Relaxed surfaces of Pt2Cu (C2/m)

Miller indices refer to the conventional cell with roughly a = 4.7 Å, b = 8.2 Å, c = 4.7 Å, beta = 109.5°. A slab's termination, or an adsorbate's site, needn't be the most stable one. Unless it was free, the lattice is the bulk crystal's, which may come from another functional.

A (13-1) slab (10 Cu and 20 Pt atoms), relaxed in r2SCAN:
30
Lattice="5.4431 0 0 1.319 7.0512 0 0 0 23.1142" pbc="T T F"
Pt 5.412 1.558 7.146
Pt 4.072 3.919 7.118
Pt 2.68 6.26 7.131
Pt 5.426 6.271 7.13
Cu 2.728 1.548 7.167
Cu 1.34 3.938 7.155
Cu 4.08 0.761 9.342
Pt 2.703 3.132 9.331
Cu 1.321 5.501 9.343
Pt 1.363 0.786 9.358
Pt 5.422 3.129 9.357
Pt 4.038 5.481 9.358
Cu 2.692 4.694 11.544
Pt 5.412 4.697 11.55
Pt 0 0 11.557
Pt 2.722 0 11.557
Pt 1.35 2.354 11.564
Cu 4.07 2.357 11.57
Pt 2.724 1.57 13.756
Cu 5.441 1.551 13.771
Pt 1.34 3.922 13.757
Pt 4.059 3.92 13.783
Cu 2.682 6.29 13.773
Pt 5.399 6.265 13.756
Cu 4.034 5.503 15.947
Pt 1.336 0.78 15.985
Pt 4.082 0.791 15.983
Pt 2.69 3.133 15.997
Cu 5.422 3.113 15.959
Pt 1.35 5.493 15.968

A (100) slab (10 Cu and 20 Pt atoms), relaxed in r2SCAN:
30
Lattice="4.6847 0 0 0 8.1648 0 0 0 23.1265" pbc="T T F"
Pt 0.03 0 7.137
Pt 2.388 1.361 7.139
Pt 2.385 4.082 7.111
Pt 2.388 6.804 7.139
Cu 0.022 2.697 7.163
Cu 0.022 5.468 7.163
Cu 3.92 1.37 9.341
Cu 3.92 6.795 9.341
Pt 1.571 0 9.374
Pt 1.586 2.722 9.353
Pt 3.927 4.082 9.359
Pt 1.586 5.442 9.353
Pt 3.13 0 11.563
Pt 0.787 1.375 11.563
Cu 3.13 2.705 11.563
Pt 0.787 4.082 11.563
Cu 3.13 5.459 11.563
Pt 0.787 6.79 11.563
Pt 0.004 0 13.753
Cu 2.339 1.37 13.785
Pt 4.673 2.722 13.774
Pt 2.333 4.082 13.768
Pt 4.673 5.442 13.774
Cu 2.339 6.795 13.785
Pt 1.545 0 15.99
Pt 3.872 1.361 15.988
Cu 1.553 2.697 15.964
Pt 3.874 4.082 16.016
Cu 1.553 5.468 15.964
Pt 3.872 6.804 15.988

A (001) slab (8 Cu and 16 Pt atoms), relaxed in r2SCAN with the first 12 atoms held:
24
Lattice="4.7147 0 0 -2.3551 4.0843 0 0 0 29.6998" pbc="T T F"
Pt 0.021 0.036 11.533
Pt 2.384 1.395 11.533
Pt 0.018 2.762 11.533
Cu 3.162 0.054 13.744
Pt 0.815 1.41 13.744
Cu -1.533 2.766 13.744
Pt 1.611 0.058 15.956
Pt -0.755 1.425 15.956
Pt 1.608 2.784 15.956
Pt 0.042 0.073 18.167
Cu 2.41 1.429 18.167
Cu 0.034 2.801 18.167
Pt 0.797 1.379 7.143
Pt 3.154 0.045 7.15
Pt -1.537 2.755 7.15
Cu 1.595 0.037 9.339
Cu -0.764 1.4 9.339
Pt 1.595 2.761 9.329
Pt 3.174 0.068 20.37
Pt 0.823 1.425 20.366
Pt -1.526 2.784 20.37
Cu 1.615 0.028 22.56
Cu -0.783 1.413 22.56
Pt 1.578 2.732 22.613

A (131) slab (12 Cu and 24 Pt atoms), relaxed in r2SCAN:
36
Lattice="6.0737 0 0 2.3813 7.2865 0 0 0 23.8576" pbc="T T F"
Pt 0.048 0.047 7.188
Pt 2.389 1.181 7.18
Pt 4.852 2.434 7.156
Pt 3.643 4.921 7.162
Cu 5.968 6.124 7.237
Cu 1.183 3.548 7.252
Pt 5.444 4.245 9.035
Pt 7.85 5.472 9.004
Pt 4.254 0.613 9.062
Cu 0.596 1.823 9.072
Pt 3.028 3.048 9.051
Cu 4.196 6.678 9.085
Pt 2.432 1.214 10.974
Cu 4.836 2.431 10.983
Pt 1.193 3.646 10.961
Cu 3.617 4.853 10.955
Pt 6.03 6.066 10.967
Pt 2.384 7.269 10.973
Cu 4.251 0.596 12.875
Pt 6.655 1.813 12.884
Pt 3.011 3.045 12.884
Pt 5.439 4.247 12.891
Cu 7.852 5.46 12.903
Pt 4.202 6.667 12.897
Cu 2.418 1.203 14.785
Pt 4.833 2.413 14.796
Cu 1.199 3.635 14.773
Pt 6.025 6.069 14.823
Pt 8.44 7.265 14.806
Pt 3.618 4.841 14.854
Cu 5.501 4.189 16.621
Cu 4.212 6.766 16.605
Pt 4.235 0.593 16.702
Pt 0.625 1.846 16.677
Pt 2.966 2.98 16.669
Pt 7.826 5.392 16.696

A (11-1) slab (10 Cu and 20 Pt atoms), relaxed in r2SCAN:
30
Lattice="4.7147 0 0 1.5871 5.2065 0 0 0 30.4064" pbc="T T F"
Pt 3.195 1.848 7.261
Cu 4.039 4.54 7.339
Pt 0.107 0.014 8.151
Pt 0.838 2.59 8.201
Pt 3.146 3.339 9.443
Cu 2.363 0.733 9.477
Cu 4.714 1.447 10.555
Pt 5.503 4.065 10.566
Pt 2.359 2.169 11.74
Pt 3.151 4.764 11.74
Pt 3.925 0.278 12.887
Cu 4.732 2.877 12.878
Pt 1.56 0.986 14.049
Cu 2.35 3.596 14.053
Pt 3.926 1.707 15.203
Pt 4.719 4.31 15.203
Pt 1.576 2.428 16.357
Cu 2.374 5.024 16.353
Cu 3.119 0.537 17.529
Pt 3.926 3.135 17.52
Pt 0.777 1.245 18.666
Pt 1.573 3.856 18.666
Pt 3.936 4.555 19.84
Cu 3.138 1.967 19.852
Cu 5.489 2.68 20.929
Pt 4.705 0.075 20.964
Pt 2.299 0.824 22.205
Pt 3.03 3.4 22.256
Pt 4.656 1.566 23.145
Cu 5.399 4.08 23.068

A (26-1) slab (36 Cu and 72 Pt atoms), relaxed in r2SCAN:
108
Lattice="8.9943 0 0 -2.5619 16.1352 0 0 0 24.8025" pbc="T T F"
Cu 8.391 2.501 7.439
Pt 6.211 16.105 7.432
Cu 6.653 13.556 7.452
Pt -0.338 15.109 7.749
Pt 1.806 1.662 7.753
Pt 1.33 4.332 7.782
Pt 0.917 7.054 7.787
Pt 0.557 9.726 7.801
Pt 0.067 12.377 7.771
Cu 4.181 0.629 8.336
Cu 3.732 3.344 8.304
Pt 3.307 6.022 8.328
Cu 2.895 8.68 8.34
Cu 2.48 11.422 8.329
Pt 2.041 14.077 8.343
Pt 6.15 2.336 8.818
Pt 4.467 13.06 8.806
Pt 3.997 15.762 8.772
Pt 5.667 5.017 8.883
Pt 5.27 7.701 8.897
Pt 4.846 10.354 8.877
Pt 8.123 4.084 9.389
Cu 7.709 6.733 9.388
Cu 7.3 9.338 9.351
Pt 6.887 11.962 9.406
Cu 8.553 1.342 9.606
Cu 6.443 14.732 9.614
Pt 2.05 0.313 10.098
Pt 1.6 3.006 10.102
Pt 1.159 5.697 10.102
Pt 0.731 8.379 10.082
Pt 0.333 11.061 10.1
Pt -0.108 13.749 10.087
Pt 4.092 2.015 10.617
Cu 3.658 4.7 10.648
Cu 3.225 7.372 10.645
Cu 2.391 12.758 10.645
Cu 1.945 15.441 10.636
Pt 2.809 10.058 10.652
Pt 6.507 0.992 11.212
Pt 6.127 3.698 11.228
Pt 5.716 6.382 11.237
Pt 5.269 9.067 11.245
Pt 4.842 11.767 11.22
Pt 4.376 14.445 11.203
Pt 8.976 0.007 11.849
Cu 8.547 2.716 11.837
Cu -0.851 5.372 11.808
Pt -1.283 8.078 11.821
Cu 7.276 10.758 11.827
Cu 6.85 13.423 11.803
Pt 2.035 1.691 12.403
Pt 1.608 4.376 12.4
Pt 1.187 7.081 12.401
Pt 0.756 9.762 12.406
Pt 0.326 12.44 12.397
Pt -0.105 15.122 12.402
Cu 4.494 0.695 12.994
Cu 4.091 3.351 12.966
Pt 3.661 6.06 12.953
Cu 3.225 8.779 12.999
Cu 2.8 11.444 12.975
Pt 2.364 14.124 12.982
Pt 6.51 2.369 13.574
Pt 6.13 5.075 13.59
Pt 5.699 7.758 13.6
Pt 5.233 10.436 13.583
Pt 4.807 13.136 13.558
Pt 4.359 15.821 13.565
Cu -0.015 1.367 14.155
Pt -0.449 4.052 14.185
Cu -0.864 6.762 14.166
Cu -1.31 9.444 14.158
Pt -1.728 12.144 14.15
Cu -2.144 14.83 14.157
Pt 2.484 0.37 14.7
Pt 2.043 3.061 14.7
Pt 1.593 5.754 14.705
Pt 1.19 8.453 14.715
Pt 0.748 11.141 14.703
Pt 0.35 13.823 14.72
Cu 4.084 4.725 15.196
Cu 3.632 7.47 15.189
Pt 4.514 1.983 15.413
Pt 3.189 10.241 15.396
Cu 2.367 15.47 15.414
Cu 2.776 12.864 15.452
Pt 6.971 1.05 15.92
Pt 5.229 11.849 15.926
Pt 4.805 14.501 15.905
Pt 6.488 3.731 15.985
Pt 6.078 6.44 16.03
Pt 5.608 9.142 15.996
Pt 0.336 0.045 16.474
Cu -0.089 2.723 16.498
Cu -0.538 5.438 16.466
Pt -0.959 8.125 16.46
Cu -1.399 10.781 16.473
Cu -1.813 13.522 16.463
Pt 2.314 1.735 17.02
Pt 1.837 4.405 17.05
Pt 1.015 9.826 17.031
Pt 0.524 12.476 17.001
Pt 0.165 15.148 17.015
Pt 1.419 7.093 17.053
Cu 4.246 3.566 17.363
Pt 3.864 6.097 17.371
Cu 3.422 8.646 17.35

A (24-1) slab (28 Cu and 56 Pt atoms), relaxed in r2SCAN:
84
Lattice="8.1744 0 0 3.6012 13.5986 0 0 0 24.9464" pbc="T T F"
Pt 6.659 3.778 7.246
Cu 6.636 1.144 7.611
Pt 4.425 5.187 7.69
Cu 4.348 7.919 7.675
Pt 10.237 11.992 7.754
Pt 4.438 2.517 7.939
Pt 10.366 9.338 7.994
Pt 2.212 6.636 8.168
Pt 8.065 13.444 8.199
Cu 2.239 3.955 8.393
Cu 8.085 10.731 8.427
Pt 2.279 1.262 8.649
Pt 8.152 8.071 8.639
Cu 8.166 5.35 8.828
Cu 5.89 12.16 8.932
Pt 8.228 2.667 9.061
Pt 5.893 9.472 9.092
Pt 5.929 6.776 9.313
Pt 3.631 13.573 9.299
Pt 3.688 10.911 9.565
Pt 5.912 4.094 9.727
Cu 5.9 1.405 9.986
Cu 3.604 8.234 9.984
Pt 3.63 5.542 10.227
Pt 9.509 12.31 10.244
Cu 3.616 2.805 10.465
Cu 9.502 9.604 10.476
Pt 3.596 0.105 10.74
Pt 9.485 6.895 10.697
Pt 1.341 4.209 10.915
Pt 7.221 11.002 10.949
Pt 1.327 1.51 11.186
Pt 7.224 8.302 11.193
Cu 7.233 5.627 11.44
Cu 4.926 12.426 11.425
Pt 7.271 2.923 11.716
Pt 4.969 9.735 11.688
Cu 7.28 0.226 11.965
Cu 4.997 7.03 11.974
Pt 4.988 4.34 12.212
Pt 10.868 11.127 12.2
Pt 4.981 1.641 12.483
Pt 2.698 8.427 12.463
Pt 2.691 5.728 12.735
Pt 8.587 12.539 12.746
Cu 2.682 3.038 12.973
Cu 8.573 9.841 12.982
Pt 8.583 7.144 13.231
Pt 2.71 0.333 13.258
Cu 8.62 4.44 13.506
Cu 6.354 11.241 13.521
Pt 8.629 1.766 13.753
Pt 6.351 8.558 13.761
Pt 6.338 5.859 14.031
Pt 4.059 12.665 13.997
Pt 6.368 3.173 14.25
Pt 4.083 9.963 14.207
Cu 6.351 0.463 14.47
Cu 4.063 7.262 14.481
Pt 4.049 4.526 14.719
Pt 9.946 11.356 14.702
Cu 4.075 1.833 14.963
Cu 9.954 8.663 14.96
Pt 1.767 5.974 15.219
Pt 7.592 12.755 15.381
Pt 1.75 3.291 15.633
Pt 7.649 10.094 15.647
Pt 1.786 0.596 15.854
Pt 7.625 7.401 15.886
Cu 5.39 11.506 16.014
Cu 7.687 4.718 16.119
Pt 7.701 1.996 16.308
Pt 5.4 8.806 16.298
Cu 11.369 12.935 16.519
Cu 5.44 6.112 16.553
Pt 3.215 10.222 16.748
Pt 5.467 3.432 16.779
Pt 5.487 0.729 16.952
Pt 3.241 7.55 17.007
Pt 9.217 11.674 17.192
Cu 3.33 2.148 17.271
Pt 3.254 4.88 17.256
Cu 9.217 8.923 17.336
Pt 9.194 6.29 17.7

A (13-2) slab (24 Cu and 48 Pt atoms), relaxed in r2SCAN:
72
Lattice="8.1687 0 0 -2.6701 11.8504 0 0 0 24.792" pbc="T T F"
Pt 0.025 3.155 7.255
Cu 2.67 3.253 7.312
Cu 5.542 3.257 7.301
Pt 1.363 5.363 8.042
Pt 6.831 5.377 8.027
Pt 4.122 5.341 8.062
Pt 0.046 11.346 8.15
Pt 2.779 11.35 8.14
Pt 5.496 11.389 8.095
Pt 4.104 1.662 8.699
Cu 1.387 1.61 8.833
Cu 6.807 1.616 8.834
Pt 2.76 7.422 8.842
Cu 0.031 7.45 8.86
Cu 5.469 7.441 8.874
Pt -1.317 9.599 9.637
Pt 1.4 9.592 9.636
Pt 4.142 9.616 9.646
Pt 0.019 3.769 9.839
Pt 2.741 3.754 9.835
Pt 5.462 3.762 9.838
Cu 5.439 0.015 10.646
Pt -2.66 11.82 10.644
Cu 1.403 5.925 10.689
Cu 4.092 5.933 10.688
Pt 6.829 5.929 10.682
Cu 0.072 11.848 10.659
Pt 1.376 2.177 11.538
Pt 4.101 2.165 11.526
Pt 6.823 2.185 11.542
Pt 0.041 8.102 11.484
Pt 2.767 8.104 11.487
Pt 5.482 8.101 11.487
Cu -1.308 10.27 12.336
Pt 1.416 10.284 12.326
Cu 4.132 10.264 12.349
Cu 0.029 4.374 12.443
Pt 2.745 4.355 12.466
Cu 5.469 4.368 12.456
Pt 0.008 0.603 13.25
Pt 2.73 0.622 13.266
Pt 5.455 0.61 13.254
Pt -1.321 6.537 13.305
Pt 1.394 6.534 13.305
Pt 4.12 6.536 13.308
Cu 1.392 2.773 14.146
Cu 4.089 2.79 14.133
Pt 6.821 2.818 14.148
Cu 0.069 8.705 14.104
Cu 2.758 8.713 14.103
Pt 5.5 8.709 14.11
Pt -1.301 10.876 14.954
Pt 1.42 10.884 14.957
Pt 4.142 10.869 14.953
Pt 0.019 5.022 15.146
Pt 2.761 5.046 15.156
Pt 5.477 5.039 15.155
Cu -1.308 7.197 15.918
Pt 1.401 7.216 15.95
Cu 4.13 7.189 15.932
Cu 0.024 1.172 15.958
Cu 5.444 1.178 15.959
Pt 2.727 1.126 16.093
Pt 4.115 3.292 16.642
Pt 6.834 3.249 16.697
Pt 1.382 3.288 16.652
Pt 0.039 9.298 16.73
Pt 2.798 9.275 16.75
Pt 5.499 9.262 16.765
Cu -1.381 11.381 17.491
Cu 1.491 11.385 17.48
Pt 4.136 11.483 17.537

A (111) slab (10 Cu and 20 Pt atoms), relaxed in r2SCAN:
30
Lattice="4.7147 0 0 1.5826 6.9967 0 0 0 26.265" pbc="T T F"
Pt 1.567 0.79 7.323
Cu 4.711 4.092 7.377
Pt 2.375 3.11 7.977
Pt 5.502 6.698 7.964
Cu 4.674 2.097 8.848
Pt 3.137 5.588 8.756
Pt 5.53 4.567 9.735
Cu 2.402 1.037 9.757
Pt 3.169 3.508 10.57
Pt 1.631 6.986 10.569
Pt 0.81 2.451 11.421
Cu 3.967 5.945 11.4
Pt 3.155 1.385 12.283
Cu 1.576 4.883 12.286
Pt 0.794 0.334 13.132
Pt 3.942 3.832 13.132
Cu 1.594 2.781 13.979
Pt 4.73 6.279 13.982
Pt 2.359 5.213 14.844
Cu 3.918 1.719 14.865
Pt 1.539 0.678 15.696
Pt 4.715 4.156 15.695
Pt 2.354 3.096 16.53
Cu 5.482 6.627 16.508
Cu 3.211 5.567 17.417
Pt 4.747 2.076 17.509
Pt 2.382 0.966 18.301
Pt 5.51 4.554 18.288
Cu 3.173 3.572 18.888
Pt 1.603 6.874 18.942

A (130) slab (20 Cu and 40 Pt atoms), relaxed in r2SCAN:
60
Lattice="4.6847 0 0 -0.0199 15.6572 0 0 0 25.8501" pbc="T T F"
Cu 1.58 2.226 7.459
Cu 0.144 12.899 7.453
Pt 0.845 15.394 7.455
Pt 3.231 0.455 8.187
Pt 2.474 13.472 8.247
Pt 3.977 3.103 8.296
Pt 1.57 10.843 8.321
Pt 0.055 5.733 8.355
Pt 0.865 8.267 8.38
Pt 1.611 3.857 9.402
Cu 2.39 6.42 9.4
Cu 3.165 8.961 9.351
Pt 3.887 11.521 9.398
Cu 0.743 1.229 9.574
Cu 4.647 14.205 9.591
Pt 3.081 1.909 10.594
Pt 3.915 4.515 10.633
Pt 4.668 7.12 10.63
Pt 0.769 9.72 10.636
Pt 1.555 12.335 10.601
Pt 2.311 14.952 10.6
Cu 3.876 13.022 11.749
Pt 4.657 0.014 11.792
Cu 0.78 2.632 11.769
Cu 1.578 5.219 11.754
Pt 2.331 7.823 11.781
Cu 3.11 10.432 11.768
Pt 2.32 0.719 12.93
Pt 3.143 3.31 12.92
Pt 3.917 5.933 12.938
Pt 4.671 8.541 12.934
Pt 0.771 11.145 12.916
Pt 1.525 13.753 12.912
Cu 4.682 1.397 14.081
Pt 0.805 4.015 14.058
Cu 1.566 6.664 14.101
Cu 2.332 9.254 14.083
Pt 3.111 11.863 14.069
Cu 3.864 14.467 14.096
Pt 3.132 4.734 15.25
Pt 3.887 7.351 15.249
Pt -0.012 9.966 15.214
Pt 0.774 12.566 15.22
Pt 1.528 15.171 15.217
Pt 2.381 2.12 15.256
Cu 0.035 2.8 16.276
Cu 0.795 5.481 16.259
Pt 3.851 0.172 16.448
Pt 1.555 8.165 16.452
Cu 2.277 10.725 16.499
Cu 3.052 13.266 16.45
Pt 3.872 8.843 17.529
Pt 4.578 11.419 17.47
Pt 0.703 13.953 17.495
Pt 1.485 0.926 17.555
Pt 2.968 6.214 17.603
Pt 2.231 3.574 17.664
Cu 3.882 1.803 18.391
Pt 4.597 4.292 18.395
Cu 0.613 6.788 18.397

A (023) slab (32 Cu and 64 Pt atoms), relaxed in r2SCAN:
96
Lattice="9.4339 0 0 0.8142 13.0214 0 0 0 25.313" pbc="T T F"
Pt 0.797 2.982 7.341
Cu 2.462 8.692 7.57
Cu 7.187 8.676 7.568
Pt 3.182 1.763 7.761
Pt 7.919 1.771 7.788
Pt 9.55 7.524 7.848
Pt 4.851 7.554 7.858
Pt 0.822 0.464 8.1
Pt 5.546 0.603 8.129
Cu 2.444 6.344 8.301
Cu 7.155 6.314 8.299
Pt 3.984 12.255 8.54
Pt 8.678 12.259 8.534
Cu 4.802 5.136 8.723
Cu 9.488 5.079 8.671
Pt 1.637 10.949 8.902
Pt 6.353 10.984 8.922
Pt 2.502 3.918 9.084
Pt 7.128 3.869 9.066
Pt 8.716 9.73 9.345
Pt 3.998 9.731 9.362
Cu 4.826 2.649 9.592
Cu 9.478 2.569 9.751
Pt 1.586 8.442 9.948
Pt 6.315 8.469 9.957
Cu 2.377 1.299 10.176
Cu 7.086 1.303 10.184
Pt 3.962 7.171 10.387
Pt 8.678 7.156 10.371
Pt 4.746 0.001 10.59
Pt 0.837 12.992 10.593
Pt 1.605 5.848 10.797
Pt 6.325 5.871 10.802
Cu 3.178 11.708 11.038
Cu 7.896 11.699 11.035
Pt 3.971 4.587 11.255
Pt 8.673 4.592 11.26
Cu 0.813 10.467 11.496
Cu 5.519 10.481 11.502
Pt 1.607 3.312 11.741
Pt 6.315 3.315 11.725
Pt 3.182 9.195 11.97
Pt 7.913 9.188 11.975
Pt 3.954 2.037 12.202
Pt 8.668 2.044 12.212
Cu 0.823 7.888 12.445
Cu 5.537 7.902 12.451
Pt 1.586 0.751 12.652
Pt 6.304 0.752 12.661
Cu 3.167 6.622 12.862
Cu 7.881 6.636 12.868
Pt 4.749 12.486 13.111
Pt 9.47 12.48 13.101
Pt 0.79 5.335 13.338
Pt 5.522 5.329 13.343
Pt 2.389 11.209 13.588
Pt 7.096 11.212 13.572
Cu 3.185 4.042 13.811
Cu 7.89 4.056 13.817
Pt 4.733 9.937 14.058
Pt 9.465 9.931 14.053
Cu 0.808 2.824 14.278
Cu 5.525 2.816 14.275
Pt 2.379 8.652 14.511
Pt 7.098 8.675 14.516
Pt 3.143 1.501 14.723
Pt 7.866 1.532 14.72
Pt 4.742 7.352 14.926
Pt 9.46 7.368 14.942
Cu 0.803 0.199 15.129
Cu 5.513 0.203 15.137
Pt 2.389 6.054 15.356
Pt 7.118 6.082 15.365
Cu 8.66 11.954 15.562
Cu 3.878 11.875 15.721
Pt 4.706 4.792 15.951
Pt 9.422 4.794 15.968
Pt 6.202 10.606 16.229
Pt 1.576 10.654 16.247
Pt 2.351 3.539 16.391
Pt 7.067 3.574 16.411
Cu 3.902 9.387 16.59
Cu 8.65 9.444 16.642
Pt 4.72 2.268 16.773
Pt 9.46 2.265 16.779
Cu 1.548 8.209 17.014
Cu 6.259 8.18 17.012
Pt 2.344 0.899 17.184
Pt 7.068 1.038 17.213
Pt 3.853 6.969 17.455
Pt 8.587 7 17.465
Pt 10.219 12.752 17.525
Pt 5.521 12.76 17.552
Cu 1.517 5.847 17.745
Cu 6.241 5.831 17.743
Pt 7.906 11.542 17.972

A (110) slab (16 Cu and 32 Pt atoms), relaxed in r2SCAN:
48
Lattice="4.6847 0 0 1.5549 9.3003 0 0 0 29.8582" pbc="T T F"
Pt 3.953 5.769 7.278
Cu 1.6 6.903 7.913
Cu 0.776 2.293 8.045
Pt 3.2 3.455 8.447
Pt 3.974 8.112 8.439
Pt 1.61 9.295 8.98
Pt 0.84 4.629 9.07
Pt 2.433 1.173 9.62
Pt 3.157 5.844 9.805
Cu 4.69 2.335 10.411
Cu 5.483 7.047 10.402
Pt 2.328 3.556 11.032
Pt 3.119 8.258 11.027
Cu 3.914 0.139 11.664
Cu 4.695 4.775 11.704
Pt 1.578 1.313 12.309
Pt 2.349 5.966 12.337
Pt 3.91 2.51 12.98
Pt 4.685 7.182 12.97
Pt 1.562 3.707 13.638
Pt 2.344 8.374 13.635
Cu 3.133 0.253 14.275
Cu 3.902 4.897 14.275
Pt 0.798 1.446 14.938
Pt 1.554 6.107 14.92
Cu 3.135 2.656 15.583
Cu 3.904 7.3 15.584
Pt 0.79 3.847 16.22
Pt 1.563 8.48 16.223
Pt 2.352 0.371 16.889
Pt 3.127 5.043 16.878
Pt 4.688 1.588 17.521
Pt 5.459 6.241 17.549
Cu 2.342 2.778 18.154
Cu 3.123 7.415 18.194
Pt 4.708 3.997 18.827
Pt 5.473 8.596 18.831
Cu 2.347 5.219 19.448
Cu 1.554 0.506 19.456
Pt 3.88 1.709 20.053
Pt 4.604 6.381 20.238
Pt 1.512 2.925 20.788
Pt 2.297 7.559 20.878
Pt 3.837 4.098 21.411
Pt 4.618 8.742 21.419
Cu 1.577 5.261 21.813
Cu 0.753 0.651 21.946
Pt 3.084 1.785 22.581
